Relaxed surfaces of MgSc2O4 (Fd-3m)

Miller indices refer to the conventional cell with roughly a = 8.7 Å. A slab's termination, or an adsorbate's site, needn't be the most stable one. Unless it was free, the lattice is the bulk crystal's, which may come from another functional.

A (111) slab (12 Mg, 48 O and 24 Sc atoms), relaxed in r2SCAN:
84
Lattice="6.1841 0 0 0 10.7112 0 0 0 30.048" pbc="T T F"
Sc 4.638 2.738 7.59
O 4.638 1.076 8.546
Mg 4.638 9.819 8.526
O 3.24 3.459 8.628
O 6.036 3.459 8.628
O 0.042 8.918 8.814
O 3.051 8.918 8.814
O 1.546 6.205 8.905
O 1.546 0.944 8.96
Mg 1.546 4.353 9.041
O 4.638 6.154 8.969
Sc 0.023 7.159 9.803
Sc 3.069 7.159 9.803
Sc 1.546 9.751 9.809
Sc 0.027 1.72 10.013
Sc 3.065 1.72 10.013
Sc 4.638 4.519 10.075
O 1.546 2.715 11.029
O 4.638 2.635 11.071
O 1.546 8.044 11.06
O 0.07 0.087 11.196
O 3.022 0.087 11.196
O 3.182 5.344 11.213
O 6.094 5.344 11.213
O 4.638 7.896 11.206
Mg 4.638 9.768 11.888
Mg 1.546 4.516 11.994
Sc 1.546 0.815 12.507
Sc 4.638 6.314 12.453
Mg 4.638 2.674 13.112
Mg 1.546 8.023 13.056
O 0.125 1.726 13.773
O 2.967 1.726 13.773
O 4.638 4.578 13.827
O 3.196 7.072 13.807
O 6.08 7.072 13.807
O 1.546 9.943 13.777
O 1.546 4.466 13.945
O 4.638 9.814 13.901
Sc 1.546 2.678 15.024
Sc 3.109 5.358 15.02
Sc 6.167 5.358 15.02
Sc 4.638 8.033 15.024
Sc 3.109 10.709 15.028
Sc 6.167 10.709 15.028
O 1.546 0.89 16.103
O 4.638 6.253 16.147
O 4.638 0.778 16.221
O 3.196 8.995 16.241
O 6.08 8.995 16.241
O 0.125 3.629 16.275
O 2.967 3.629 16.275
O 1.546 6.124 16.271
Mg 4.638 2.682 16.936
Mg 1.546 8.043 16.992
Sc 1.546 4.541 17.541
Sc 4.638 9.753 17.595
Mg 1.546 0.839 18.054
Mg 4.638 6.299 18.16
O 3.182 0.012 18.835
O 6.094 0.012 18.835
O 4.638 8.171 18.842
O 0.07 5.268 18.852
O 3.022 5.268 18.852
O 1.546 2.641 19.019
O 4.638 2.721 18.977
O 1.546 8.023 18.988
Sc 4.638 0.837 19.973
Sc 0.027 3.636 20.035
Sc 3.065 3.636 20.035
Sc 1.546 6.316 20.239
Sc 0.023 8.908 20.245
Sc 3.069 8.908 20.245
Mg 1.546 1.003 21.007
O 1.546 4.411 21.088
O 1.546 9.862 21.143
O 4.638 9.913 21.079
O 0.042 7.149 21.234
O 3.051 7.149 21.234
O 3.24 1.897 21.42
O 6.036 1.897 21.42
O 4.638 4.28 21.502
Mg 4.638 6.248 21.522
Sc 4.638 2.618 22.458

A (100) slab (20 Mg, 80 O and 40 Sc atoms), relaxed in r2SCAN with the first 54 atoms held:
140
Lattice="6.1841 0 0 0 12.3683 0 0 0 36.7642" pbc="T T F"
O 0 3.201 15.025
O 0 6.075 15.025
O 0 9.385 15.025
O 0 12.259 15.025
Sc 1.546 4.638 15.102
Sc 4.638 4.638 15.102
Sc 1.546 10.822 15.102
Sc 4.638 10.822 15.102
O 3.092 3.201 15.18
O 3.092 6.075 15.18
O 3.092 9.385 15.18
O 3.092 12.259 15.18
Mg 0 1.546 16.196
Mg 0 7.73 16.196
O 1.655 4.638 17.212
O 4.529 4.638 17.212
O 1.655 10.822 17.212
O 4.529 10.822 17.212
Sc 3.092 0 17.289
Sc 3.092 3.092 17.289
Sc 3.092 6.184 17.289
Sc 3.092 9.276 17.289
O 1.655 1.546 17.366
O 4.529 1.546 17.366
O 1.655 7.73 17.366
O 4.529 7.73 17.366
Mg 0 4.638 18.382
Mg 0 10.822 18.382
O 3.092 0.109 19.398
O 3.092 2.983 19.398
O 3.092 6.293 19.398
O 3.092 9.167 19.398
Sc 1.546 1.546 19.475
Sc 4.638 1.546 19.475
Sc 1.546 7.73 19.475
Sc 4.638 7.73 19.475
O 0 0.109 19.553
O 0 2.983 19.553
O 0 6.293 19.553
O 0 9.167 19.553
Mg 3.092 4.638 20.569
Mg 3.092 10.822 20.569
O 1.437 1.546 21.584
O 4.747 1.546 21.584
O 1.437 7.73 21.584
O 4.747 7.73 21.584
Sc 0 0 21.662
Sc 0 3.092 21.662
O 1.437 4.638 21.739
O 4.747 4.638 21.739
Sc 0 6.184 21.662
Sc 0 9.276 21.662
O 1.437 10.822 21.739
O 4.747 10.822 21.739
O 1.541 10.822 8.448
O 4.643 10.822 8.448
O 1.743 4.638 8.501
O 4.441 4.638 8.501
Sc 3.092 3.147 8.598
Sc 3.092 6.129 8.598
O 1.682 1.384 8.666
O 4.502 1.383 8.666
O 1.682 7.893 8.666
O 4.502 7.893 8.666
Sc 3.092 9.365 8.71
Sc 3.092 12.279 8.71
Mg 0 9.357 8.759
Mg 0 12.287 8.759
Mg 0 4.638 9.51
O 3.092 3.023 10.626
O 3.092 6.253 10.626
O 3.092 0.103 10.713
O 3.092 9.173 10.713
O 0 0.24 10.777
Sc 1.545 1.603 10.755
Sc 4.639 1.603 10.755
O 0 3.029 10.814
O 0 6.247 10.814
Sc 1.545 7.673 10.755
Sc 4.639 7.673 10.755
O 0 9.036 10.777
Mg 3.092 4.638 11.835
Mg 3.092 10.822 11.858
O 1.442 1.557 12.85
O 4.742 1.557 12.85
Sc 0 3.1 12.925
Sc 0 6.176 12.925
O 1.442 7.719 12.85
O 4.742 7.719 12.85
Sc 0 9.28 12.884
Sc 0 12.365 12.884
O 1.444 4.638 13.002
O 4.74 4.638 13.002
O 1.426 10.822 12.992
O 4.758 10.822 12.992
Mg 3.092 1.545 14.023
Mg 3.092 7.731 14.023
Mg 3.088 1.515 22.754
Mg 3.088 7.761 22.754
O 6.158 3.209 23.77
Sc 4.586 4.638 23.795
O 6.158 6.067 23.77
O 0.017 9.389 23.767
O 0.017 12.255 23.767
O 3.039 3.2 23.887
Sc 1.498 4.638 23.851
O 3.039 6.076 23.887
Sc 1.568 10.822 23.894
Sc 4.649 10.822 23.867
O 3.117 9.386 23.957
O 3.117 12.259 23.957
Mg 0.021 1.529 24.913
Mg 0.021 7.747 24.913
O 4.422 4.638 25.855
Sc 3.065 3.055 25.969
Sc 3.065 6.221 25.969
O 1.704 10.822 26.02
O 4.583 10.822 25.988
O 1.666 1.523 26.067
O 4.579 1.624 26.091
O 1.61 4.638 26.056
O 4.579 7.652 26.091
O 1.666 7.753 26.067
Sc 3.155 9.305 26.124
Sc 3.155 12.339 26.124
Mg 5.906 4.638 27.045
Mg 0.012 10.822 27.299
O 3.184 0.371 28.113
Sc 1.526 1.516 28.112
Sc 4.742 1.664 28.124
O 3.076 3.056 28.095
O 3.076 6.22 28.095
Sc 4.742 7.612 28.124
Sc 1.526 7.76 28.112
O 3.184 8.905 28.113
O 6.179 0.252 28.223
O 0.199 3.126 28.25
O 0.199 6.15 28.25
O 6.179 9.024 28.223
Mg 1.906 4.638 28.306
